Relaxed structures: F-43m AlP(110) on I4/mmm Ba2ZnN2(001)

5 cells of AlP(110) on 6 of Ba2ZnN2(001), with [1-11] along [2-10]; the film is strained by +1.8% and −4.0% in the plane and +0.1% along its normal. The learned potential PET-MAD placed the film on the substrate, for up to three pairs of terminations. DFT then relaxed up to 6 Å on each side of the interface, with the rest of the substrate held and the rest of the film rigid, and the same atoms of each slab alone.

The interface (50 Al, 48 Ba, 48 N, 50 P and 24 Zn atoms), relaxed in r2SCAN+rVV10:
220
Lattice="4.1458 8.2916 0 -8.2916 8.2916 0 0 0 57.6" pbc="T T F"
Ba -4.135 4.144 6.752
Ba 0.011 4.144 6.752
Ba -8.281 8.29 6.752
Ba -4.135 8.29 6.752
Ba 0.011 8.29 6.752
Ba -4.135 12.436 6.752
N -2.063 2.071 7.139
N -6.208 6.216 7.139
N -2.063 6.216 7.139
N 2.083 6.216 7.139
N -6.208 10.362 7.139
N -2.063 10.362 7.139
Zn -2.07 2.073 8.944
Zn -6.216 6.219 8.944
Zn -2.07 6.219 8.944
Zn 2.076 6.219 8.944
Zn -6.216 10.364 8.944
Zn -2.07 10.364 8.944
N -2.077 2.079 10.761
N -6.223 6.224 10.761
N -2.077 6.224 10.761
N 2.069 6.224 10.761
N -6.223 10.37 10.761
N -2.077 10.37 10.761
Ba -0.003 4.145 10.902
Ba -4.148 8.291 10.902
Ba -0.003 8.291 10.902
Ba 4.143 8.291 10.902
Ba -4.148 12.436 10.902
Ba -0.003 12.436 10.902
Ba -2.073 2.073 13.336
Ba -6.219 6.219 13.336
Ba -2.073 6.219 13.336
Ba 2.073 6.219 13.336
Ba -6.219 10.364 13.336
Ba -2.073 10.364 13.336
N 0 0 13.518
N -4.146 4.146 13.518
N 0 4.146 13.518
N -4.146 8.291 13.518
N 0 8.292 13.518
N -4.146 12.437 13.518
Zn 0 0 15.342
Zn -4.146 4.146 15.342
Zn 0 4.146 15.342
Zn -4.146 8.291 15.342
Zn 0 8.292 15.342
Zn -4.146 12.437 15.342
N 0 0 17.166
N -4.146 4.146 17.166
N 0 4.146 17.166
N -4.146 8.291 17.166
N 0 8.292 17.166
N -4.146 12.437 17.166
Ba -2.073 2.073 17.348
Ba -6.219 6.219 17.348
Ba -2.073 6.219 17.348
Ba 2.073 6.219 17.348
Ba -6.219 10.364 17.348
Ba -2.073 10.364 17.348
Ba 0 0 19.793
Ba -4.146 4.146 19.793
Ba 0 4.146 19.793
Ba -4.146 8.292 19.793
Ba 0 8.292 19.793
Ba -4.146 12.437 19.793
N -2.073 2.073 19.975
N -6.219 6.219 19.975
N -2.073 6.219 19.975
N 2.073 6.219 19.975
N -6.219 10.364 19.975
N -2.073 10.364 19.975
Zn -2.073 2.073 21.799
Zn -6.219 6.219 21.799
Zn -2.073 6.219 21.799
Zn 2.073 6.219 21.799
Zn -6.219 10.364 21.799
Zn -2.073 10.364 21.799
N -2.073 2.073 23.623
N -6.219 6.219 23.623
N -2.073 6.219 23.623
N 2.073 6.219 23.623
N -6.219 10.364 23.623
N -2.073 10.364 23.623
Ba 0 0 23.805
Ba -4.146 4.146 23.805
Ba 0 4.146 23.805
Ba -4.146 8.291 23.805
Ba 0 8.292 23.805
Ba -4.146 12.437 23.805
N -0.089 4.217 26.296
Ba -2.068 6.204 26.297
Ba 2.107 6.22 26.297
N -4.139 8.408 26.29
N 0.046 8.401 26.333
Ba -2.069 10.36 26.29
N -4.257 12.517 26.337
Ba -2.087 14.504 26.331
N -4.215 4.25 26.381
Ba -6.214 10.343 26.351
Ba 2.068 10.34 26.363
N 4.08 8.294 27.08
Zn 0.199 4.034 28.066
Zn -4.274 8.228 28.087
Zn -0.127 8.161 28.117
Zn -3.995 12.3 28.126
Zn -3.968 4.22 28.186
Zn 4.062 8.317 28.9
N 0.784 3.666 29.714
N -0.495 7.776 29.826
N -4.699 7.898 29.782
N -3.41 11.87 29.763
N -3.614 4.086 29.943
Ba 1.555 6.157 30.325
Ba -1.308 10.403 30.38
Ba -2.188 14.233 30.427
Ba -5.526 10.388 30.588
Ba -1.434 2.615 30.651
Ba -2.655 6.63 30.734
N 3.86 8.216 30.781
Al -4.237 16.222 32.549
P -5.282 14.164 33.141
P -0.408 4.456 33.157
P -6.095 7.62 33.154
P -2.843 9.331 33.19
P 0.442 11.002 33.202
Al -2.552 4.534 33.94
Al 0.885 6.193 33.895
Al -4.995 9.416 33.97
Al -1.693 11.152 33.964
P -0.758 1.003 34.9
Al 0.119 3.157 35.119
Al -5.675 6.601 35.206
Al -2.271 8.216 35.207
Al 1.139 9.857 35.17
Al -4.796 13.213 35.209
P -3.367 6.156 35.333
P 0.024 7.794 35.303
P -5.844 11.109 35.277
P -2.507 12.773 35.346
Al 3.891 8.275 37.042
P -0.401 4.401 37.122
P 0.452 11.051 37.139
Al -2.69 4.873 37.219
P 2.917 6.128 37.166
Al 0.616 6.516 37.212
P -6.252 7.774 37.177
P -2.903 9.417 37.16
Al -5.209 9.863 37.2
Al -1.846 11.503 37.231
P -0.831 1.137 39.107
Al 0.189 3.24 39.108
P -3.319 6.112 39.107
Al -5.615 6.556 39.108
P -0.002 7.771 39.107
Al -2.298 8.215 39.108
Al 1.018 9.873 39.108
P -5.806 11.087 39.107
P -2.49 12.746 39.107
Al -4.786 13.19 39.108
P -0.417 4.454 41.042
Al -2.713 4.898 41.042
P 2.9 6.112 41.042
Al 0.604 6.556 41.042
P -6.221 7.771 41.042
Al 3.92 8.215 41.042
P -2.904 9.429 41.042
Al -5.2 9.873 41.042
P 0.413 11.087 41.042
Al -1.884 11.531 41.042
P -0.831 1.137 42.976
Al 0.189 3.24 42.976
P -3.319 6.112 42.976
Al -5.615 6.556 42.976
P -0.002 7.771 42.976
Al -2.298 8.215 42.976
Al 1.018 9.873 42.976
P -5.806 11.087 42.976
P -2.49 12.746 42.976
Al -4.786 13.19 42.976
P -0.417 4.454 44.91
Al -2.713 4.898 44.91
P 2.9 6.112 44.91
Al 0.604 6.556 44.91
P -6.221 7.771 44.91
Al 3.92 8.215 44.91
P -2.904 9.429 44.91
Al -5.2 9.873 44.91
P 0.413 11.087 44.91
Al -1.884 11.531 44.91
Al 0.199 3.228 46.818
Al -5.606 6.545 46.818
Al -2.289 8.203 46.818
Al 1.028 9.861 46.818
Al -4.776 13.178 46.818
P -0.819 1.118 46.86
P -3.307 6.093 46.86
P 0.01 7.751 46.86
P -5.794 11.068 46.86
P -2.478 12.726 46.86
P -0.418 4.457 48.751
P 2.899 6.116 48.751
P -6.222 7.774 48.751
P -2.905 9.432 48.751
P 0.411 11.091 48.751
Al -2.714 4.905 48.858
Al 0.603 6.564 48.858
Al 3.919 8.222 48.858
Al -5.201 9.88 48.858
Al -1.885 11.539 48.858
Al 0.377 2.872 50.249
Al -5.427 6.189 50.249
Al -2.11 7.847 50.249
Al 1.206 9.505 50.249
Al -4.598 12.822 50.249
P -0.764 1.006 50.887
P -3.251 5.981 50.887
P 0.065 7.64 50.887
P -5.739 10.956 50.887
P -2.422 12.614 50.887

The strained slab of F-43m AlP(110) alone (50 Al and 50 P atoms), relaxed in r2SCAN+rVV10:
100
Lattice="4.1458 8.2916 0 -8.2916 8.2916 0 0 0 32" pbc="T T F"
P -0.351 4.319 7.103
P 2.966 5.978 7.104
P -6.155 7.636 7.103
P -2.838 9.294 7.103
P 0.478 10.953 7.103
Al -2.532 4.536 7.74
Al 0.785 6.194 7.74
Al -5.019 9.511 7.74
Al -1.703 11.169 7.74
Al -4.19 16.145 7.74
Al 0.184 3.25 9.137
Al -5.62 6.567 9.136
Al -2.304 8.225 9.136
Al 1.012 9.883 9.137
Al -4.791 13.2 9.137
P -0.836 1.142 9.246
P -3.323 6.117 9.246
P -0.007 7.775 9.246
P -5.81 11.092 9.246
P -2.494 12.751 9.247
P -0.406 4.428 11.141
P 2.911 6.086 11.141
P -6.21 7.744 11.141
P -2.893 9.402 11.141
P 0.423 11.061 11.141
Al -2.707 4.885 11.185
Al 0.61 6.543 11.185
Al 3.926 8.202 11.185
Al -5.194 9.86 11.185
Al -1.878 11.518 11.185
P -0.832 1.135 13.1
Al 0.188 3.237 13.101
P -3.32 6.11 13.1
Al -5.616 6.554 13.101
P -0.003 7.768 13.1
Al -2.299 8.212 13.101
Al 1.017 9.87 13.101
P -5.807 11.085 13.1
P -2.49 12.743 13.1
Al -4.787 13.187 13.101
P -0.418 4.451 15.034
Al -2.714 4.895 15.035
P 2.899 6.11 15.034
Al 0.603 6.554 15.035
P -6.222 7.768 15.034
Al 3.919 8.212 15.035
P -2.905 9.426 15.034
Al -5.201 9.87 15.035
P 0.411 11.085 15.034
Al -1.885 11.529 15.035
P -0.832 1.135 16.969
Al 0.188 3.237 16.969
P -3.32 6.11 16.969
Al -5.616 6.554 16.969
P -0.003 7.768 16.969
Al -2.299 8.212 16.969
Al 1.017 9.87 16.969
P -5.807 11.085 16.969
P -2.49 12.743 16.969
Al -4.787 13.187 16.969
P -0.418 4.451 18.903
Al -2.714 4.895 18.903
P 2.899 6.11 18.903
Al 0.603 6.554 18.903
P -6.222 7.768 18.903
Al 3.919 8.212 18.903
P -2.905 9.426 18.903
Al -5.201 9.87 18.903
P 0.411 11.085 18.903
Al -1.885 11.529 18.903
Al 0.198 3.225 20.811
Al -5.606 6.542 20.811
Al -2.29 8.2 20.811
Al 1.027 9.858 20.811
Al -4.777 13.175 20.811
P -0.82 1.115 20.852
P -3.308 6.09 20.852
P 0.009 7.748 20.852
P -5.795 11.065 20.852
P -2.479 12.723 20.852
P -0.419 4.455 22.744
P 2.898 6.113 22.744
P -6.223 7.772 22.744
P -2.906 9.43 22.744
P 0.411 11.088 22.744
Al -2.715 4.903 22.85
Al 0.602 6.561 22.85
Al 3.918 8.219 22.85
Al -5.202 9.877 22.85
Al -1.886 11.536 22.85
Al 0.376 2.869 24.242
Al -5.428 6.186 24.242
Al -2.111 7.844 24.242
Al 1.205 9.503 24.242
Al -4.599 12.819 24.242
P -0.765 1.004 24.879
P -3.252 5.979 24.879
P 0.064 7.637 24.879
P -5.74 10.954 24.879
P -2.423 12.612 24.879
